Relaxed structures: Sr2Sb2O2S3

In Sr2Sb2O2S3, a fraction x of the Sb atoms was replaced by Bi. Every composition used one cell of 9 atoms with 2 of these sites, and the atoms and the lattice relaxed.

Sr2Sb2O2S3 (C2/m), relaxed in HSE06 (VASP):
{"group": "C2/m", "cell": {"a": 13.031, "b": 3.891, "c": 9.533, "beta": 125.05}, "sites": [["O", "4i", 0.1847, 0.5, 0.3414], ["S", "2a", 0, 0, 0], ["S", "4i", 0.1355, 0.5, 0.7025], ["Sb", "4i", 0.1916, 0.5, 0.1427], ["Sr", "4i", 0.0929, 0, 0.3871]]}

Sr2Sb2O2S3 (C2/m), relaxed in PBEsol (Quantum ESPRESSO):
{"group": "C2/m", "cell": {"a": 12.866, "b": 3.873, "c": 9.329, "beta": 124.62}, "sites": [["O", "4i", 0.1855, 0.5, 0.3436], ["S", "2a", 0, 0, 0], ["S", "4i", 0.1323, 0.5, 0.7055], ["Sb", "4i", 0.191, 0.5, 0.137], ["Sr", "4i", 0.0942, 0, 0.3891]]}

Sr2BiSbO2S3 (Cm), relaxed in PBEsol (Quantum ESPRESSO):
{"group": "Cm", "cell": {"a": 12.946, "b": 3.912, "c": 9.339, "beta": 124.38}, "sites": [["Bi", "2a", 0.3087, 0, 0.871], ["O", "2a", 0.1879, 0.5, 0.3454], ["O", "2a", 0.315, 0, 0.6512], ["S", "2a", 0.003, 0, 0.0056], ["S", "2a", 0.1259, 0.5, 0.703], ["S", "2a", 0.365, 0, 0.2798], ["Sb", "2a", 0.1905, 0.5, 0.1373], ["Sr", "2a", 0.0989, 0, 0.3941], ["Sr", "2a", 0.4051, 0.5, 0.6126]]}

Sr2BiSbO2S3 (Cm), relaxed in r2SCAN (VASP):
{"group": "Cm", "cell": {"a": 13.073, "b": 3.942, "c": 9.495, "beta": 124.33}, "sites": [["Bi", "2a", 0.1921, 0.5, 0.1343], ["O", "2a", 0.1847, 0.5, 0.3472], ["O", "2a", 0.3126, 0, 0.6566], ["S", "2a", 0.1365, 0.5, 0.7152], ["S", "2a", 0.3727, 0, 0.3007], ["S", "2a", 0.4975, 0.5, 0.9941], ["Sb", "2a", 0.308, 0, 0.8579], ["Sr", "2a", 0.0936, 0, 0.3872], ["Sr", "2a", 0.4023, 0.5, 0.6069]]}

Sr2Bi2O2S3 (C2/m), relaxed in HSE06 (VASP):
{"group": "C2/m", "cell": {"a": 13.151, "b": 3.975, "c": 9.569, "beta": 124.53}, "sites": [["Bi", "4i", 0.1921, 0.5, 0.1366], ["O", "4i", 0.1873, 0.5, 0.3482], ["S", "2a", 0, 0, 0], ["S", "4i", 0.1307, 0.5, 0.715], ["Sr", "4i", 0.0979, 0, 0.3896]]}

Sr2Bi2O2S3 (C2/m), relaxed in PBEsol (Quantum ESPRESSO):
{"group": "C2/m", "cell": {"a": 13.044, "b": 3.955, "c": 9.378, "beta": 124.41}, "sites": [["Bi", "4i", 0.1907, 0.5, 0.1297], ["O", "4i", 0.1873, 0.5, 0.3506], ["S", "2a", 0, 0, 0], ["S", "4i", 0.1284, 0.5, 0.7198], ["Sr", "4i", 0.0992, 0, 0.3908]]}
